Relaxed structures from a DFT study of the etch step (*O)3SiF + HCOOH(g) → (*O)2SiF(OCHO) + *OH (HCOOH breaking the Si-O back bond) on amorphous SiO2 with 4.1 OH per nm²

They can include metastable forms, forms that only their symmetry keeps from distorting, and reference structures, such as a clean host or a free molecule. Many lattices were held, and may come from another functional. Learned potentials proposed many of the starting structures, and made any amorphous part.

A slab (1 C, 1 F, 13 H, 61 O and 29 Si atoms), relaxed in r2SCAN+rVV10 with the first 34 atoms held:
105
Lattice="12.0481 0 0 -0.1842 12.0409 0 0 0 25" pbc="T T F"
H 6.495 8.504 6
H 1.397 2.37 6.221
H 5.891 4.253 6.189
H 11.44 11.547 6.235
O 0.269 11.591 6.618
O 0.771 2.226 6.933
O 8.161 3.645 7.092
H 10.633 4.226 7.212
Si 6.606 3.958 7.436
Si 6.571 8.685 7.449
Si 0.771 0.764 7.654
O 7.192 10.182 7.744
H 2.94 4.14 7.884
Si 9.444 3.98 8.027
O 5.941 2.668 8.148
O 7.549 7.546 8.092
O 5.076 8.57 8.086
O 2.237 0.405 8.21
O 6.488 5.182 8.481
O 9.145 0.083 8.704
O 11.695 0.874 8.784
O 9.067 5.368 8.81
O 3.884 10.753 8.875
O 9.703 2.679 8.951
Si 7.654 6.183 8.968
Si 7.948 10.878 9.001
Si 3.326 0.06 9.347
Si 10.2 1.178 9.301
Si 4.285 9.267 9.312
O 8.806 9.659 9.647
O 2.968 8.441 9.835
O 6.863 11.426 10.101
O 5.329 9.28 10.562
O 2.308 11.819 10.685
Si 3.021 4.304 9.33
O 3.039 5.899 9.459
O 4.479 1.159 9.658
Si 5.361 2.512 9.66
O 4.387 3.744 9.997
O 1.805 3.616 10.151
O 7.3 6.456 10.516
Si 2.856 7.022 10.576
O 6.558 2.621 10.773
O 10.328 1.081 10.904
Si 9.186 9.47 11.22
O 1.404 6.787 11.261
O 11.731 3.269 11.533
O 10.657 10.023 11.501
O 4.133 7.034 11.589
Si 1.305 3.322 11.668
O 9.002 7.958 11.733
Si 7.082 11.479 11.709
O 9.06 3.16 11.846
Si 10.487 2.329 11.922
Si 4.965 8.404 11.926
Si 7.606 2.415 11.982
Si 7.655 7.076 11.96
Si 2.001 0.291 12.139
O 7.953 0.849 12.072
O 8.139 10.334 12.108
O 1.951 1.924 12.192
O 0.306 11.827 12.339
O 6.408 7.97 12.52
O 1.675 4.589 12.643
Si 1.144 6.139 12.733
O 5.831 11.337 12.717
Si 11.408 10.619 12.805
O 3.986 9.263 12.873
O 7.958 5.919 13.028
O 11.673 6.172 13.307
O 0.23 9.373 13.349
O 2.73 11.608 13.262
O 10.761 1.83 13.421
O 7.048 2.8 13.467
H 9.337 3.932 13.734
O 1.923 7.191 13.711
H 5.701 4.141 13.82
O 10.333 11.27 13.855
Si 3.357 10.285 13.971
H 7.801 10.076 14.203
O 5.112 4.742 14.324
O 3.845 2.878 14.359
Si 1.133 8.481 14.364
Si 5.939 11.308 14.377
Si 10.294 0.714 14.505
O 9.223 4.298 14.622
Si 8.506 5.779 14.561
C 4.024 4.02 14.673
Si 7.347 1.901 14.827
O 6.22 0.775 14.934
O 8.773 1.151 14.864
Si 11.26 6.519 14.881
O 9.677 6.864 14.869
O 2.274 9.492 14.888
O 7.184 10.411 14.861
O 4.549 10.735 14.945
H 3.338 4.634 15.274
O 0.078 7.806 15.393
H 6.476 5.627 15.454
O 7.35 5.993 15.646
H 11.062 4.519 15.717
O 11.217 0.741 15.824
O 11.643 5.28 15.847
F 7.173 2.881 16.039
H 11.028 1.366 16.527

A slab (1 C, 1 F, 13 H, 61 O and 29 Si atoms), relaxed in r2SCAN+rVV10 with the first 34 atoms held:
105
Lattice="12.0481 0 0 -0.1842 12.0409 0 0 0 25" pbc="T T F"
H 6.495 8.504 6
H 1.397 2.37 6.221
H 5.891 4.253 6.189
H 11.44 11.547 6.235
O 0.269 11.591 6.618
O 0.771 2.226 6.933
O 8.161 3.645 7.092
H 10.633 4.226 7.212
Si 6.606 3.958 7.436
Si 6.571 8.685 7.449
Si 0.771 0.764 7.654
O 7.192 10.182 7.744
H 2.94 4.14 7.884
Si 9.444 3.98 8.027
O 5.941 2.668 8.148
O 7.549 7.546 8.092
O 5.076 8.57 8.086
O 2.237 0.405 8.21
O 6.488 5.182 8.481
O 9.145 0.083 8.704
O 11.695 0.874 8.784
O 9.067 5.368 8.81
O 3.884 10.753 8.875
O 9.703 2.679 8.951
Si 7.654 6.183 8.968
Si 7.948 10.878 9.001
Si 3.326 0.06 9.347
Si 10.2 1.178 9.301
Si 4.285 9.267 9.312
O 8.806 9.659 9.647
O 2.968 8.441 9.835
O 6.863 11.426 10.101
O 5.329 9.28 10.562
O 2.308 11.819 10.685
Si 2.941 4.273 9.349
O 2.957 5.87 9.49
Si 5.341 2.524 9.648
O 4.481 1.151 9.66
O 4.314 3.712 9.997
O 1.716 3.575 10.182
O 7.335 6.477 10.517
Si 2.857 7.022 10.59
O 6.564 2.675 10.7
O 10.263 1.03 10.905
Si 9.278 9.524 11.195
O 1.445 6.802 11.352
O 10.818 9.914 11.409
O 4.166 7.03 11.564
Si 1.288 3.253 11.729
Si 7.151 11.529 11.708
O 11.726 3.058 11.781
O 9.007 8.044 11.752
O 9.044 3.14 11.853
Si 7.688 7.121 11.944
Si 4.987 8.399 11.914
Si 10.375 2.203 12.026
Si 7.53 2.543 11.995
O 8.381 10.55 12.073
Si 2.063 0.276 12.157
O 7.738 0.96 12.177
O 2.052 1.903 12.245
O 0.369 11.793 12.343
O 6.434 8.003 12.5
O 1.683 4.536 12.662
Si 11.625 10.437 12.706
O 5.975 11.122 12.749
Si 1.211 6.092 12.798
O 4.015 9.232 12.898
O 8.015 6.012 13.044
O 0.57 9.237 13.12
O 6.949 3.236 13.334
O 2.816 11.607 13.277
O 11.735 6.171 13.354
O 10.388 1.519 13.486
O 2.046 7.067 13.817
H 6.283 2.845 13.918
O 10.624 10.907 13.908
Si 3.441 10.283 13.988
Si 1.29 8.424 14.338
H 7.966 9.688 14.369
Si 6.151 10.975 14.372
H 8.238 3.958 14.526
Si 10.723 0.365 14.564
Si 8.353 6.117 14.634
O 9.698 7.022 14.815
O 7.101 9.721 14.8
Si 11.258 6.606 14.876
O 2.365 9.487 14.922
O 4.665 10.738 14.946
O 6.959 0.298 14.99
O 8.673 4.599 15.122
O 0.075 0.788 15.257
O 0.116 7.899 15.328
H 6.962 7.704 15.388
O 7.15 6.76 15.49
O 9.535 0.316 15.663
O 5.968 2.947 15.907
H 10.844 4.721 15.942
O 11.517 5.413 15.934
H 0.353 0.349 16.064
Si 8.038 0.592 16.147
C 6.915 3.025 16.639
O 7.933 2.139 16.688
H 7.077 3.833 17.361
F 7.564 11.719 17.394

A slab (1 C, 1 F, 13 H, 61 O and 29 Si atoms), relaxed in r2SCAN+rVV10 with the first 34 atoms held:
105
Lattice="12.0481 0 0 -0.1842 12.0409 0 0 0 25" pbc="T T F"
H 6.495 8.504 6
H 1.397 2.37 6.221
H 5.891 4.253 6.189
H 11.44 11.547 6.235
O 0.269 11.591 6.618
O 0.771 2.226 6.933
O 8.161 3.645 7.092
H 10.633 4.226 7.212
Si 6.606 3.958 7.436
Si 6.571 8.685 7.449
Si 0.771 0.764 7.654
O 7.192 10.182 7.744
H 2.94 4.14 7.884
Si 9.444 3.98 8.027
O 5.941 2.668 8.148
O 7.549 7.546 8.092
O 5.076 8.57 8.086
O 2.237 0.405 8.21
O 6.488 5.182 8.481
O 9.145 0.083 8.704
O 11.695 0.874 8.784
O 9.067 5.368 8.81
O 3.884 10.753 8.875
O 9.703 2.679 8.951
Si 7.654 6.183 8.968
Si 7.948 10.878 9.001
Si 3.326 0.06 9.347
Si 10.2 1.178 9.301
Si 4.285 9.267 9.312
O 8.806 9.659 9.647
O 2.968 8.441 9.835
O 6.863 11.426 10.101
O 5.329 9.28 10.562
O 2.308 11.819 10.685
Si 3.02 4.297 9.329
O 3.013 5.893 9.456
O 4.472 1.165 9.661
Si 5.36 2.516 9.664
O 4.393 3.755 9.988
O 1.818 3.585 10.152
O 7.306 6.411 10.535
Si 2.839 7.02 10.569
O 6.531 2.619 10.805
O 10.328 1.081 10.904
Si 9.202 9.462 11.213
O 1.386 6.789 11.255
O 11.733 3.264 11.523
O 10.69 9.976 11.498
O 4.118 7.027 11.584
Si 1.302 3.309 11.666
O 8.996 7.944 11.698
Si 7.1 11.454 11.717
O 9.048 3.162 11.776
Si 10.468 2.348 11.914
Si 4.947 8.405 11.908
Si 7.621 2.417 11.98
Si 7.646 7.084 11.96
Si 2.001 0.279 12.14
O 7.924 0.843 12.098
O 8.184 10.344 12.091
O 1.949 1.915 12.222
O 0.323 11.781 12.348
O 6.388 7.986 12.491
O 1.675 4.582 12.633
Si 1.14 6.127 12.724
O 5.861 11.252 12.737
Si 11.421 10.573 12.812
O 3.954 9.249 12.855
O 7.918 6.043 13.163
O 11.687 6.159 13.327
O 2.748 11.617 13.27
O 10.744 1.827 13.403
O 0.231 9.322 13.371
O 7.12 2.797 13.504
O 4.729 4.187 13.473
H 5.618 3.769 13.567
O 1.954 7.169 13.691
O 10.367 11.239 13.864
Si 3.355 10.275 13.962
H 3.675 5.713 14.226
C 4.638 5.199 14.311
Si 1.159 8.444 14.372
Si 5.969 11.23 14.396
Si 10.348 0.689 14.487
Si 8.262 6.469 14.712
O 9.713 7.18 14.736
Si 7.403 1.824 14.811
O 6.25 0.727 14.887
O 8.827 1.1 14.897
Si 11.199 6.567 14.855
O 2.284 9.476 14.889
O 4.555 10.686 14.942
H 7.242 9.438 15.01
O 7.222 10.412 14.953
O 5.509 5.536 15.09
O 7.237 7.598 15.286
H 6.34 7.242 15.4
O 0.159 7.727 15.424
O 8.428 5.141 15.629
O 11.321 0.747 15.772
H 7.652 4.603 15.828
O 11.24 5.275 15.822
H 10.357 4.939 16.039
F 7.216 2.783 16.056
H 11.386 1.565 16.27

A slab (1 C, 1 F, 13 H, 61 O and 29 Si atoms), relaxed in r2SCAN+rVV10 with the first 34 atoms held:
105
Lattice="12.0481 0 0 -0.1842 12.0409 0 0 0 25" pbc="T T F"
H 6.495 8.504 6
H 1.397 2.37 6.221
H 5.891 4.253 6.189
H 11.44 11.547 6.235
O 0.269 11.591 6.618
O 0.771 2.226 6.933
O 8.161 3.645 7.092
H 10.633 4.226 7.212
Si 6.606 3.958 7.436
Si 6.571 8.685 7.449
Si 0.771 0.764 7.654
O 7.192 10.182 7.744
H 2.94 4.14 7.884
Si 9.444 3.98 8.027
O 5.941 2.668 8.148
O 7.549 7.546 8.092
O 5.076 8.57 8.086
O 2.237 0.405 8.21
O 6.488 5.182 8.481
O 9.145 0.083 8.704
O 11.695 0.874 8.784
O 9.067 5.368 8.81
O 3.884 10.753 8.875
O 9.703 2.679 8.951
Si 7.654 6.183 8.968
Si 7.948 10.878 9.001
Si 3.326 0.06 9.347
Si 10.2 1.178 9.301
Si 4.285 9.267 9.312
O 8.806 9.659 9.647
O 2.968 8.441 9.835
O 6.863 11.426 10.101
O 5.329 9.28 10.562
O 2.308 11.819 10.685
Si 3.004 4.278 9.328
O 2.976 5.875 9.465
O 4.464 1.176 9.657
Si 5.37 2.518 9.676
O 4.39 3.765 9.999
O 1.809 3.547 10.144
O 7.304 6.409 10.535
Si 2.81 7.022 10.557
O 6.524 2.621 10.826
O 10.341 1.083 10.902
Si 9.21 9.464 11.21
O 1.372 6.799 11.267
O 10.704 9.963 11.488
O 11.732 3.26 11.561
O 4.116 7.011 11.553
Si 1.299 3.288 11.668
O 9 7.945 11.69
Si 7.11 11.46 11.718
O 9.044 3.164 11.769
Si 10.452 2.342 11.926
Si 4.954 8.397 11.901
Si 7.611 2.428 12.024
Si 7.663 7.07 11.962
Si 2.01 0.266 12.147
O 7.931 0.847 12.078
H 4.694 5.104 12.126
O 8.196 10.347 12.088
O 1.957 1.904 12.232
O 0.338 11.763 12.357
O 6.38 7.947 12.493
O 1.723 4.578 12.602
Si 1.153 6.112 12.732
O 5.877 11.237 12.744
O 5.257 4.753 12.838
O 3.951 9.221 12.849
Si 11.436 10.547 12.808
O 7.97 6.038 13.156
O 11.709 6.122 13.347
O 2.769 11.603 13.265
O 10.717 1.798 13.408
O 0.249 9.29 13.353
O 7.19 2.758 13.559
O 1.977 7.148 13.695
H 4.035 5.982 13.936
O 10.383 11.2 13.863
C 4.942 5.36 13.979
Si 3.367 10.259 13.96
Si 1.174 8.426 14.37
Si 5.989 11.203 14.405
Si 10.354 0.647 14.494
Si 8.296 6.406 14.718
Si 7.43 1.786 14.844
O 9.733 7.148 14.764
O 6.272 0.687 14.918
O 8.839 1.015 14.937
Si 11.221 6.541 14.877
O 2.293 9.463 14.885
O 7.229 10.354 14.949
O 4.571 10.652 14.939
O 5.61 5.238 14.979
H 7.222 9.383 15.017
O 7.244 7.502 15.32
O 0.179 7.711 15.425
H 6.383 7.119 15.536
O 8.478 5.066 15.606
H 7.718 4.485 15.744
O 11.359 0.705 15.756
O 11.28 5.253 15.847
H 10.402 4.892 16.046
F 7.288 2.715 16.118
H 11.379 1.494 16.301

A slab (1 C, 1 F, 13 H, 61 O and 29 Si atoms), relaxed in r2SCAN+rVV10 with the first 34 atoms held:
105
Lattice="12.0481 0 0 -0.1842 12.0409 0 0 0 25" pbc="T T F"
H 6.495 8.504 6
H 1.397 2.37 6.221
H 5.891 4.253 6.189
H 11.44 11.547 6.235
O 0.269 11.591 6.618
O 0.771 2.226 6.933
O 8.161 3.645 7.092
H 10.633 4.226 7.212
Si 6.606 3.958 7.436
Si 6.571 8.685 7.449
Si 0.771 0.764 7.654
O 7.192 10.182 7.744
H 2.94 4.14 7.884
Si 9.444 3.98 8.027
O 5.941 2.668 8.148
O 7.549 7.546 8.092
O 5.076 8.57 8.086
O 2.237 0.405 8.21
O 6.488 5.182 8.481
O 9.145 0.083 8.704
O 11.695 0.874 8.784
O 9.067 5.368 8.81
O 3.884 10.753 8.875
O 9.703 2.679 8.951
Si 7.654 6.183 8.968
Si 7.948 10.878 9.001
Si 3.326 0.06 9.347
Si 10.2 1.178 9.301
Si 4.285 9.267 9.312
O 8.806 9.659 9.647
O 2.968 8.441 9.835
O 6.863 11.426 10.101
O 5.329 9.28 10.562
O 2.308 11.819 10.685
Si 3.016 4.296 9.331
O 2.997 5.892 9.459
O 4.473 1.166 9.664
Si 5.362 2.52 9.669
O 4.394 3.759 9.986
O 1.823 3.57 10.156
O 7.31 6.413 10.533
Si 2.846 7.02 10.576
O 6.525 2.628 10.823
O 10.333 1.081 10.903
Si 9.2 9.461 11.214
O 1.407 6.787 11.288
O 11.739 3.259 11.53
O 10.691 9.967 11.496
O 4.134 7.027 11.572
Si 1.308 3.299 11.672
O 8.992 7.95 11.706
Si 7.103 11.475 11.704
O 9.054 3.169 11.775
Si 10.469 2.35 11.911
Si 4.956 8.398 11.91
Si 7.625 2.429 11.997
Si 7.644 7.077 11.963
Si 2.008 0.268 12.146
O 7.939 0.854 12.078
O 8.189 10.362 12.103
O 1.949 1.902 12.231
O 0.33 11.766 12.362
O 6.406 8.006 12.485
O 1.69 4.562 12.643
O 5.851 11.296 12.712
Si 1.168 6.109 12.752
Si 11.443 10.54 12.807
O 3.965 9.246 12.859
O 7.914 6.035 13.16
O 11.706 6.142 13.339
O 2.755 11.603 13.276
O 10.743 1.813 13.398
O 0.253 9.292 13.359
O 7.159 2.786 13.534
H 5.792 4.134 13.594
O 4.993 4.702 13.592
O 1.975 7.144 13.731
O 10.374 11.193 13.867
Si 3.357 10.256 13.97
Si 1.166 8.418 14.387
Si 5.945 11.261 14.361
Si 10.368 0.662 14.467
H 8.023 10.413 14.461
Si 8.219 6.478 14.722
O 9.689 7.176 14.715
O 8.813 0.958 14.831
Si 7.439 1.803 14.83
C 4.808 5.126 14.841
Si 11.173 6.558 14.849
O 6.249 0.733 14.902
H 3.917 5.767 14.906
O 2.284 9.466 14.899
O 7.149 10.283 14.851
O 4.569 10.681 14.94
H 7.081 8.413 15.125
O 7.097 7.461 15.311
O 0.136 7.72 15.423
O 8.346 5.142 15.628
O 11.327 0.728 15.759
O 5.519 4.845 15.776
O 11.179 5.264 15.815
H 7.506 4.757 15.93
F 7.399 2.676 16.131
H 10.288 4.965 16.058
H 11.431 1.558 16.232

A slab (1 C, 1 F, 13 H, 61 O and 29 Si atoms), relaxed in r2SCAN+rVV10 with the first 34 atoms held:
105
Lattice="12.0481 0 0 -0.1842 12.0409 0 0 0 25" pbc="T T F"
H 6.495 8.504 6
H 1.397 2.37 6.221
H 5.891 4.253 6.189
H 11.44 11.547 6.235
O 0.269 11.591 6.618
O 0.771 2.226 6.933
O 8.161 3.645 7.092
H 10.633 4.226 7.212
Si 6.606 3.958 7.436
Si 6.571 8.685 7.449
Si 0.771 0.764 7.654
O 7.192 10.182 7.744
H 2.94 4.14 7.884
Si 9.444 3.98 8.027
O 5.941 2.668 8.148
O 7.549 7.546 8.092
O 5.076 8.57 8.086
O 2.237 0.405 8.21
O 6.488 5.182 8.481
O 9.145 0.083 8.704
O 11.695 0.874 8.784
O 9.067 5.368 8.81
O 3.884 10.753 8.875
O 9.703 2.679 8.951
Si 7.654 6.183 8.968
Si 7.948 10.878 9.001
Si 3.326 0.06 9.347
Si 10.2 1.178 9.301
Si 4.285 9.267 9.312
O 8.806 9.659 9.647
O 2.968 8.441 9.835
O 6.863 11.426 10.101
O 5.329 9.28 10.562
O 2.308 11.819 10.685
Si 3.025 4.302 9.331
O 3.043 5.897 9.462
O 4.478 1.16 9.661
Si 5.366 2.512 9.664
O 4.39 3.742 9.996
O 1.811 3.611 10.156
O 7.303 6.462 10.516
Si 2.855 7.023 10.576
O 6.559 2.621 10.778
O 10.332 1.076 10.902
Si 9.185 9.477 11.22
O 1.399 6.786 11.252
O 11.737 3.252 11.537
O 10.658 10.033 11.489
O 4.126 7.038 11.598
Si 1.308 3.321 11.672
O 9.005 7.965 11.735
Si 7.086 11.489 11.709
O 9.065 3.163 11.843
Si 10.484 2.322 11.923
Si 4.965 8.406 11.929
Si 7.604 2.423 11.997
Si 7.66 7.08 11.959
Si 2.004 0.293 12.138
O 7.964 0.855 12.055
O 8.142 10.342 12.111
O 1.973 1.931 12.213
O 0.306 11.84 12.336
O 6.408 7.967 12.521
O 1.666 4.592 12.646
Si 1.13 6.14 12.722
O 5.838 11.357 12.723
Si 11.413 10.623 12.792
O 3.984 9.279 12.861
O 7.97 5.925 13.026
O 11.658 6.183 13.291
O 0.243 9.378 13.32
O 2.731 11.616 13.268
O 10.752 1.819 13.421
O 7.074 2.792 13.485
H 9.325 3.894 13.684
O 1.91 7.192 13.703
O 10.342 11.256 13.855
Si 3.358 10.284 13.97
H 7.868 10.195 14.255
Si 1.128 8.489 14.352
Si 5.934 11.32 14.384
Si 10.29 0.701 14.503
Si 8.53 5.734 14.543
O 9.28 4.276 14.573
Si 7.356 1.899 14.833
O 6.203 0.79 14.943
O 8.759 1.09 14.853
Si 11.255 6.526 14.869
O 9.667 6.848 14.875
O 2.268 9.495 14.882
O 7.152 10.385 14.871
O 4.545 10.741 14.947
H 3.26 5.689 15.094
O 4.814 6.947 15.144
C 4.345 5.709 15.241
H 5.786 6.925 15.303
O 0.061 7.825 15.375
O 5.009 4.717 15.461
O 7.362 5.884 15.637
H 11.138 4.507 15.684
H 6.64 5.205 15.656
O 11.213 0.743 15.823
O 11.674 5.296 15.831
F 7.272 2.849 16.077
H 10.983 1.33 16.546

A slab (1 F, 11 H, 59 O and 29 Si atoms), relaxed in r2SCAN+rVV10 with the first 34 atoms held:
100
Lattice="12.0481 0 0 -0.1842 12.0409 0 0 0 25" pbc="T T F"
H 6.495 8.504 6
H 1.397 2.37 6.221
H 5.891 4.253 6.189
H 11.44 11.547 6.235
O 0.269 11.591 6.618
O 0.771 2.226 6.933
O 8.161 3.645 7.092
H 10.633 4.226 7.212
Si 6.606 3.958 7.436
Si 6.571 8.685 7.449
Si 0.771 0.764 7.654
O 7.192 10.182 7.744
H 2.94 4.14 7.884
Si 9.444 3.98 8.027
O 5.941 2.668 8.148
O 7.549 7.546 8.092
O 5.076 8.57 8.086
O 2.237 0.405 8.21
O 6.488 5.182 8.481
O 9.145 0.083 8.704
O 11.695 0.874 8.784
O 9.067 5.368 8.81
O 3.884 10.753 8.875
O 9.703 2.679 8.951
Si 7.654 6.183 8.968
Si 7.948 10.878 9.001
Si 3.326 0.06 9.347
Si 10.2 1.178 9.301
Si 4.285 9.267 9.312
O 8.806 9.659 9.647
O 2.968 8.441 9.835
O 6.863 11.426 10.101
O 5.329 9.28 10.562
O 2.308 11.819 10.685
Si 3.021 4.3 9.331
O 3.025 5.895 9.466
O 4.477 1.161 9.661
Si 5.365 2.513 9.664
O 4.389 3.745 9.994
O 1.81 3.598 10.152
O 7.303 6.461 10.516
Si 2.852 7.023 10.58
O 6.556 2.62 10.781
O 10.332 1.08 10.903
Si 9.188 9.474 11.219
O 1.406 6.79 11.277
O 11.738 3.256 11.542
O 10.663 10.024 11.494
O 4.133 7.037 11.589
Si 1.31 3.318 11.672
O 9.004 7.963 11.734
Si 7.089 11.488 11.708
O 9.062 3.166 11.846
Si 10.482 2.327 11.923
Si 4.968 8.404 11.924
Si 7.602 2.423 12
Si 7.658 7.08 11.959
Si 2.004 0.29 12.138
O 7.964 0.855 12.056
O 8.148 10.344 12.11
O 1.969 1.925 12.215
O 0.31 11.828 12.345
O 6.409 7.971 12.52
O 1.685 4.583 12.642
Si 1.158 6.131 12.748
O 5.841 11.348 12.721
Si 11.416 10.611 12.799
O 3.99 9.265 12.873
O 7.965 5.93 13.03
O 11.687 6.156 13.324
O 0.243 9.367 13.334
O 2.74 11.615 13.264
O 10.748 1.82 13.421
O 7.073 2.785 13.489
H 9.315 3.905 13.724
O 1.93 7.191 13.722
O 10.341 11.251 13.858
Si 3.36 10.284 13.97
H 7.885 10.215 14.254
Si 1.137 8.481 14.364
Si 5.94 11.313 14.38
Si 10.295 0.699 14.502
Si 8.517 5.757 14.549
O 9.234 4.287 14.61
Si 7.36 1.896 14.838
O 6.209 0.781 14.937
O 8.765 1.09 14.86
Si 11.258 6.526 14.886
O 9.672 6.871 14.85
O 2.273 9.5 14.888
O 7.157 10.373 14.866
O 4.551 10.734 14.947
O 0.07 7.82 15.391
O 7.345 5.832 15.645
H 11.049 4.534 15.74
O 11.227 0.735 15.816
O 11.613 5.304 15.884
F 7.248 2.827 16.091
H 7.164 6.667 16.083
H 11.054 1.38 16.505

A slab (1 C, 1 F, 13 H, 61 O and 29 Si atoms), relaxed in r2SCAN+rVV10 with the first 34 atoms held:
105
Lattice="12.0481 0 0 -0.1842 12.0409 0 0 0 25" pbc="T T F"
H 6.495 8.504 6
H 1.397 2.37 6.221
H 5.891 4.253 6.189
H 11.44 11.547 6.235
O 0.269 11.591 6.618
O 0.771 2.226 6.933
O 8.161 3.645 7.092
H 10.633 4.226 7.212
Si 6.606 3.958 7.436
Si 6.571 8.685 7.449
Si 0.771 0.764 7.654
O 7.192 10.182 7.744
H 2.94 4.14 7.884
Si 9.444 3.98 8.027
O 5.941 2.668 8.148
O 7.549 7.546 8.092
O 5.076 8.57 8.086
O 2.237 0.405 8.21
O 6.488 5.182 8.481
O 9.145 0.083 8.704
O 11.695 0.874 8.784
O 9.067 5.368 8.81
O 3.884 10.753 8.875
O 9.703 2.679 8.951
Si 7.654 6.183 8.968
Si 7.948 10.878 9.001
Si 3.326 0.06 9.347
Si 10.2 1.178 9.301
Si 4.285 9.267 9.312
O 8.806 9.659 9.647
O 2.968 8.441 9.835
O 6.863 11.426 10.101
O 5.329 9.28 10.562
O 2.308 11.819 10.685
Si 2.949 4.271 9.35
O 2.982 5.869 9.486
Si 5.345 2.517 9.646
O 4.484 1.147 9.659
O 4.317 3.703 10.004
O 1.714 3.589 10.183
O 7.341 6.436 10.538
Si 2.874 7.02 10.584
O 6.582 2.658 10.686
O 10.265 1.05 10.906
Si 9.265 9.497 11.198
O 1.457 6.791 11.339
O 10.809 9.881 11.408
O 4.174 7.034 11.568
Si 1.267 3.255 11.721
O 9.011 8.004 11.726
Si 7.147 11.501 11.709
O 11.701 3.095 11.776
O 9.02 3.141 11.915
Si 4.986 8.412 11.917
Si 10.369 2.209 12.041
Si 7.525 2.502 11.991
Si 7.678 7.113 11.964
Si 2.039 0.271 12.148
O 8.357 10.509 12.069
O 7.791 0.928 12.162
O 2.005 1.896 12.236
O 0.357 11.762 12.319
O 6.439 8.037 12.49
O 1.682 4.526 12.671
Si 11.626 10.404 12.696
O 5.927 11.175 12.728
Si 1.232 6.088 12.783
O 3.994 9.24 12.883
O 0.58 9.202 13.103
O 7.963 6.078 13.163
O 6.75 3.041 13.31
O 11.757 6.165 13.35
O 2.787 11.612 13.275
O 10.434 1.509 13.487
O 2.071 7.049 13.81
O 10.653 10.865 13.912
Si 3.428 10.292 13.974
F 4.418 2.469 14.26
Si 1.317 8.414 14.324
Si 6.035 11.311 14.369
Si 5.963 2.356 14.531
Si 10.661 0.316 14.556
Si 8.27 6.484 14.723
O 9.735 7.213 14.744
O 6.382 0.831 14.769
Si 11.234 6.669 14.822
O 2.368 9.484 14.918
O 4.625 10.77 14.935
O 7.223 10.425 14.995
H 7.19 8.417 15.179
H 8.043 10.927 15.217
O 0.169 7.874 15.338
O 11.997 0.769 15.366
O 7.16 7.461 15.35
O 9.349 0.146 15.5
O 8.339 5.12 15.598
H 8.914 0.945 15.859
O 6.178 3.196 15.934
H 11.948 4.812 15.915
H 9.235 4.873 15.869
O 11.199 5.411 15.864
H 0.249 0.203 16.082
O 8.179 2.38 16.6
C 7.235 3.118 16.745
H 7.122 3.795 17.598

A slab (1 C, 1 F, 13 H, 61 O and 29 Si atoms), relaxed in r2SCAN+rVV10 with the first 34 atoms held:
105
Lattice="12.0481 0 0 -0.1842 12.0409 0 0 0 25" pbc="T T F"
H 6.495 8.504 6
H 1.397 2.37 6.221
H 5.891 4.253 6.189
H 11.44 11.547 6.235
O 0.269 11.591 6.618
O 0.771 2.226 6.933
O 8.161 3.645 7.092
H 10.633 4.226 7.212
Si 6.606 3.958 7.436
Si 6.571 8.685 7.449
Si 0.771 0.764 7.654
O 7.192 10.182 7.744
H 2.94 4.14 7.884
Si 9.444 3.98 8.027
O 5.941 2.668 8.148
O 7.549 7.546 8.092
O 5.076 8.57 8.086
O 2.237 0.405 8.21
O 6.488 5.182 8.481
O 9.145 0.083 8.704
O 11.695 0.874 8.784
O 9.067 5.368 8.81
O 3.884 10.753 8.875
O 9.703 2.679 8.951
Si 7.654 6.183 8.968
Si 7.948 10.878 9.001
Si 3.326 0.06 9.347
Si 10.2 1.178 9.301
Si 4.285 9.267 9.312
O 8.806 9.659 9.647
O 2.968 8.441 9.835
O 6.863 11.426 10.101
O 5.329 9.28 10.562
O 2.308 11.819 10.685
Si 2.951 4.269 9.351
O 2.971 5.867 9.494
Si 5.347 2.517 9.647
O 4.48 1.15 9.662
O 4.322 3.707 10.003
O 1.722 3.573 10.185
O 7.339 6.439 10.536
Si 2.87 7.022 10.59
O 6.585 2.655 10.684
O 10.266 1.05 10.906
Si 9.266 9.497 11.198
O 1.454 6.793 11.347
O 10.809 9.888 11.412
O 4.172 7.035 11.569
Si 1.266 3.255 11.722
O 9.013 8.003 11.725
Si 7.147 11.501 11.71
O 11.7 3.095 11.773
O 9.019 3.139 11.919
Si 4.987 8.412 11.917
Si 10.368 2.206 12.043
Si 7.524 2.5 11.993
Si 7.679 7.113 11.963
Si 2.044 0.265 12.147
O 8.353 10.505 12.067
O 7.792 0.927 12.163
O 1.993 1.892 12.258
O 0.363 11.762 12.345
O 6.439 8.036 12.49
O 1.683 4.526 12.67
Si 11.613 10.406 12.711
O 5.927 11.175 12.729
Si 1.23 6.089 12.793
O 3.993 9.245 12.878
O 0.564 9.203 13.122
O 7.961 6.069 13.153
O 6.741 3.041 13.306
O 2.789 11.617 13.284
O 11.759 6.156 13.369
O 10.45 1.508 13.488
O 2.069 7.052 13.816
O 10.632 10.88 13.909
Si 3.433 10.288 13.979
F 4.404 2.449 14.229
Si 1.314 8.416 14.336
Si 6.039 11.312 14.371
Si 5.949 2.354 14.524
Si 10.657 0.321 14.581
Si 8.271 6.459 14.716
O 9.733 7.193 14.739
O 6.377 0.834 14.769
Si 11.236 6.666 14.842
O 2.374 9.481 14.919
O 4.63 10.767 14.937
O 7.229 10.429 14.994
H 0.679 1.036 15.094
H 7.194 8.387 15.189
H 8.043 10.932 15.231
O 7.16 7.43 15.35
O 0.173 7.869 15.354
O 9.345 0.169 15.516
O 11.935 0.692 15.512
O 8.341 5.084 15.57
H 8.918 0.961 15.895
O 6.135 3.204 15.923
H 9.224 4.849 15.886
O 11.197 5.424 15.9
H -0.039 4.993 16.175
O 8.117 2.383 16.642
C 7.172 3.123 16.762
H 7.037 3.804 17.61
